Relaxed crystal structures

BaCu2O4 (Cmmm), relaxed in r2SCAN+U:
{"group": "Cmmm", "cell": {"a": 5.353, "b": 7.082, "c": 5.78}, "sites": [["Ba", "2a", 0, 0, 0], ["Cu", "4j", 0, 0.26, 0.5], ["O", "8m", 0.25, 0.25, 0.287]]}

BaCu2O4 (Fmmm), relaxed in r2SCAN+U:
{"group": "Fmmm", "cell": {"a": 11.487, "b": 14.616, "c": 5.344}, "sites": [["Ba", "8h", 0, 0.1291, 0], ["Cu", "8g", 0.2545, 0, 0], ["Cu", "8e", 0.25, 0.25, 0], ["O", "16n", 0.1426, 0, 0.2404], ["O", "16l", 0.1428, 0.25, 0.25]]}

BaCu2O4 (Cmmm), relaxed in r2SCAN+U:
{"group": "Cmmm", "cell": {"a": 11.529, "b": 5.345, "c": 10.836}, "sites": [["Ba", "2a", 0, 0, 0], ["Ba", "4l", 0, 0.5, 0.3263], ["Cu", "4h", 0.2455, 0, 0.5], ["Cu", "8o", 0.25, 0, 0.164], ["O", "8q", 0.1429, 0.2597, 0.5], ["O", "16r", 0.1431, 0.25, 0.1639]]}

BaCu2O4 (Pnma), relaxed in r2SCAN+U:
{"group": "Pnma", "cell": {"a": 12.519, "b": 5.337, "c": 6.567}, "sites": [["Ba", "4c", 0.1259, 0.25, 0.1258], ["Cu", "4c", 0.8835, 0.25, 0.3741], ["Cu", "4c", 0.1201, 0.25, 0.6299], ["O", "8d", 0.9433, -0.0008, 0.2251], ["O", "8d", 0.1842, -0.0004, 0.4878]]}
